Relaxed surfaces of LiAsS2Tm2 (P63/mmc)

Miller indices refer to the conventional cell with roughly a = 3.9 Å, c = 19.3 Å. A slab's termination, or an adsorbate's site, needn't be the most stable one. Unless it was free, the lattice is the bulk crystal's, which may come from another functional.

A (10-12) slab (8 As, 8 Li, 16 S and 16 Tm atoms), relaxed in r2SCAN:
48
Lattice="3.9256 0 0 0 20.2376 0 0 0 28.1348" pbc="T T F"
As 1.963 14.302 7.559
S 1.963 0.543 8.052
Tm 0 12.38 8.122
S 1.963 10.606 8.705
Tm 0 15.553 9.075
Tm 0 1.594 9.292
Li 0 8.727 9.485
S 1.963 6.973 9.825
Li 1.963 19.124 9.778
Tm 0 5.352 10.493
S 1.963 16.752 10.592
As 1.963 3.265 10.745
As 0 13.328 10.803
S 0 19.985 11.154
Tm 1.963 11.299 11.261
S 0 9.591 11.952
Li 1.963 7.746 12.278
Tm 1.963 14.712 12.345
Li 0 17.846 12.49
Tm 1.963 0.909 12.581
S 0 5.973 13.014
Tm 1.963 4.248 13.606
S 0 15.726 13.894
As 1.963 12.293 14.004
As 0 2.234 14.131
S 1.963 19.038 14.241
Tm 0 10.279 14.529
S 1.963 8.554 15.121
Tm 0 13.618 15.554
Li 1.963 16.918 15.645
Tm 0 20.052 15.789
Li 0 6.781 15.856
S 1.963 4.935 16.183
Tm 0 3.228 16.874
S 1.963 14.779 16.98
As 1.963 1.199 17.332
As 0 11.262 17.39
S 0 18.012 17.543
Tm 1.963 9.175 17.642
S 0 7.554 18.31
Li 0 15.64 18.357
Li 1.963 5.799 18.65
Tm 1.963 12.932 18.843
Tm 1.963 19.211 19.06
S 0 3.921 19.43
Tm 1.963 2.147 20.013
S 0 13.983 20.083
As 0 0.225 20.576

A (0001) slab (4 As, 4 Li, 8 S and 8 Tm atoms), relaxed in r2SCAN:
24
Lattice="3.9256 0 0 0 6.7993 0 0 0 34.3612" pbc="T T F"
Li 0 6.751 8.267
S 1.963 1.078 9.152
S 0 4.577 9.229
Tm 0 2.305 10.616
Tm 1.963 5.635 10.679
As 0 0.021 12.42
As 1.963 3.378 12.408
Tm 0 2.261 14.184
Tm 1.963 5.677 14.178
S 1.963 1.133 15.638
S 0 4.535 15.623
Li 1.963 3.403 17.181
Li 0 6.796 17.181
S 0 2.266 18.723
S 1.963 5.664 18.738
Tm 1.963 1.139 20.178
Tm 0 4.522 20.183
As 1.963 3.378 21.942
As 0 0.022 21.953
Tm 1.963 1.095 23.745
Tm 0 4.564 23.682
S 1.963 5.622 25.133
S 0 2.322 25.209
Li 1.963 3.448 26.094

A (20-23) slab (14 As, 14 Li, 28 S and 28 Tm atoms), relaxed in r2SCAN with the first 43 atoms held:
84
Lattice="3.9256 0 0 1.9628 39.4632 0 0 0 29.2577" pbc="T T F"
Tm 3.926 20.725 11.846
S 1.963 25.831 12.039
S 3.926 38.909 12.019
Li 1.963 17.535 12.166
S 1.963 9.239 12.292
S 1.963 35.624 12.313
Tm 3.926 14.345 12.486
As 3.926 32.224 12.576
Tm 3.926 24.138 12.759
Li 3.926 7.45 12.987
Tm 1.963 30.224 13.214
As 1.963 22.138 13.397
Tm 3.926 0.554 13.488
S 1.963 5.66 13.681
S 3.926 18.738 13.661
Li 3.926 36.827 13.808
S 3.926 28.531 13.934
S 1.963 15.453 13.955
Tm 1.963 33.638 14.128
As 3.926 12.053 14.218
Tm 3.926 3.967 14.401
Li 1.963 26.742 14.629
Tm 1.963 10.053 14.856
As 1.963 1.968 15.039
Tm 1.963 19.846 15.13
S 3.926 24.953 15.323
S 1.963 38.031 15.303
Li 3.926 16.656 15.45
S 3.926 8.36 15.577
S 3.926 34.745 15.597
Tm 1.963 13.467 15.77
As 1.963 31.345 15.86
Tm 1.963 23.259 16.043
Li 1.963 6.571 16.271
Tm 3.926 29.346 16.499
As 3.926 21.26 16.681
Tm 3.926 39.138 16.772
S 1.963 17.86 16.945
S 3.926 4.782 16.965
Li 1.963 35.949 17.092
S 3.926 14.574 17.239
S 1.963 27.652 17.219
Tm 3.926 32.759 17.412
As 3.926 13.719 7.659
Tm 1.963 11.804 8.341
S 3.926 0.088 8.936
S 3.926 10.1 9.006
Tm 1.963 14.989 9.143
As 1.963 33.057 9.337
Li 3.926 18.487 9.672
Li 1.963 8.124 9.976
Tm 3.926 31.146 9.988
Tm 1.963 1.203 10.116
S 3.926 6.534 10.446
S 1.963 19.714 10.366
S 3.926 16.301 10.578
S 1.963 29.399 10.669
Tm 3.926 34.368 10.831
Li 1.963 37.978 10.776
As 1.963 12.904 10.978
Tm 1.963 4.931 11.202
Tm 3.926 10.888 11.533
As 3.926 2.888 11.558
Li 3.926 27.593 11.571
Li 3.926 26.077 17.649
Tm 1.963 3.105 17.736
As 1.963 11.145 17.658
Tm 3.926 9.052 18.067
As 3.926 1.126 18.273
Tm 3.926 19.111 18.436
Li 1.963 15.47 18.502
S 1.963 24.042 18.577
S 3.926 37.24 18.585
S 1.963 33.664 18.724
S 1.963 7.514 18.825
Tm 3.926 12.791 19.131
Tm 3.926 22.346 19.275
Li 3.926 5.716 19.351
As 1.963 20.415 19.902
Tm 1.963 38.359 20.029
S 1.963 3.929 20.251
S 1.963 13.91 20.315
Tm 3.926 2.153 20.9
As 1.963 0.256 21.557

A (10-11) slab (8 As, 8 Li, 16 S and 16 Tm atoms), relaxed in r2SCAN with the first 23 atoms held:
48
Lattice="3.9256 0 0 1.9628 19.362 0 0 0 30.3609" pbc="T T F"
Tm 1.963 5.436 11.865
Tm 3.926 15.017 12.423
As 3.926 3.497 12.67
S 1.963 9.912 12.663
S 1.963 0.132 13.221
Li 3.926 8.189 13.507
S 1.963 16.245 13.793
As 3.926 12.88 14.344
S 1.963 6.465 14.351
Tm 3.926 1.36 14.591
Tm 1.963 10.942 15.149
Tm 3.926 4.839 15.212
Li 3.926 17.571 15.18
Tm 1.963 14.42 15.77
As 1.963 2.9 16.017
S 3.926 9.316 16.01
S 1.963 18.897 16.568
Li 1.963 7.592 16.854
S 3.926 15.649 17.14
S 3.926 5.868 17.698
As 1.963 12.283 17.691
Tm 1.963 0.763 17.938
Tm 3.926 10.345 18.496
As 3.926 13.913 7.654
Tm 1.963 12.084 8.53
Tm 1.963 15.327 9.011
Li 3.926 18.885 9.291
S 3.926 10.426 9.353
S 3.926 0.774 9.931
S 3.926 16.766 10.32
Li 1.963 8.689 10.418
S 3.926 6.896 10.958
As 1.963 13.441 11.03
Tm 1.963 1.853 11.374
Tm 3.926 11.509 11.803
Li 1.963 18.097 11.814
Tm 1.963 4.284 18.626
Tm 3.926 14.033 19.127
Li 1.963 16.942 19.09
As 3.926 2.352 19.301
S 1.963 8.835 19.356
Li 3.926 7.123 19.971
S 3.926 18.42 19.967
S 1.963 14.932 20.451
S 1.963 5.355 21.026
Tm 3.926 0.356 21.309
Tm 3.926 3.654 21.843
As 1.963 1.838 22.646

A (10-10) slab (6 As, 6 Li, 12 S and 12 Tm atoms), relaxed in r2SCAN with the first 20 atoms held:
36
Lattice="3.9256 0 0 0 19.0612 0 0 0 28.8987" pbc="T T F"
S 0 1.549 12.183
S 0 7.982 12.183
Tm 0 12.529 12.183
Tm 0 16.063 12.183
Tm 1.963 2.999 13.316
Tm 1.963 6.532 13.316
S 1.963 11.079 13.316
S 1.963 17.512 13.316
Li 0 0 14.449
As 0 4.765 14.449
Li 0 9.531 14.449
As 0 14.296 14.449
S 1.963 1.549 15.583
S 1.963 7.982 15.583
Tm 1.963 12.529 15.583
Tm 1.963 16.063 15.583
Tm 0 2.999 16.716
Tm 0 6.532 16.716
S 0 11.079 16.716
S 0 17.512 16.716
As 0 14.296 7.788
Tm 1.963 12.618 8.871
Tm 1.963 15.974 8.871
S 0 11.095 9.958
S 0 17.497 9.958
As 1.963 14.296 11.159
Li 1.963 0.035 11.309
Li 1.963 9.496 11.309
Li 1.963 9.566 17.59
Li 1.963 19.026 17.59
As 1.963 4.765 17.74
S 0 1.564 18.941
S 0 7.966 18.941
Tm 1.963 3.088 20.027
Tm 1.963 6.443 20.027
As 0 4.765 21.111

A (10-13) slab (8 As, 8 Li, 16 S and 16 Tm atoms), relaxed in r2SCAN with the first 19 atoms held:
48
Lattice="3.9256 0 0 1.9628 21.6183 0 0 0 28.789" pbc="T T F"
Tm 3.926 1.482 11.981
As 3.926 21.008 12.146
Tm 3.926 12.024 12.48
Li 1.963 15.203 12.896
Tm 3.926 18.381 13.311
As 3.926 9.397 13.645
Tm 1.963 7.305 13.811
S 3.926 5.492 14.126
S 1.963 12.768 14.163
Li 1.963 3.592 14.394
S 3.926 16.034 14.626
S 3.926 1.691 14.663
Tm 3.926 21.497 14.978
As 1.963 19.404 15.144
Tm 1.963 10.42 15.478
Li 3.926 13.599 15.893
Tm 1.963 16.777 16.309
As 1.963 7.793 16.643
Tm 3.926 5.701 16.808
As 3.926 12.579 7.667
Tm 1.963 10.503 7.876
S 3.926 8.779 8.12
S 3.926 18.851 8.907
Tm 1.963 13.428 9.425
Li 3.926 16.821 10.27
Tm 1.963 19.645 10.297
Tm 3.926 8.79 10.705
As 1.963 10.933 10.713
S 3.926 14.393 11.109
S 1.963 6.994 11.206
S 1.963 3.157 11.63
Li 3.926 5.096 11.551
S 1.963 17.491 11.758
Li 3.926 2.345 17.072
S 3.926 11.332 17.087
S 1.963 3.981 17.226
S 1.963 0.163 17.678
S 1.963 14.48 17.802
Tm 1.963 19.936 17.936
As 3.926 17.877 18.125
Tm 3.926 9.131 18.487
Li 1.963 11.879 18.534
Tm 3.926 15.404 19.428
S 1.963 9.895 19.917
Li 3.926 21.565 20.091
S 1.963 20.256 20.65
Tm 3.926 18.313 20.919
As 1.963 16.381 21.19
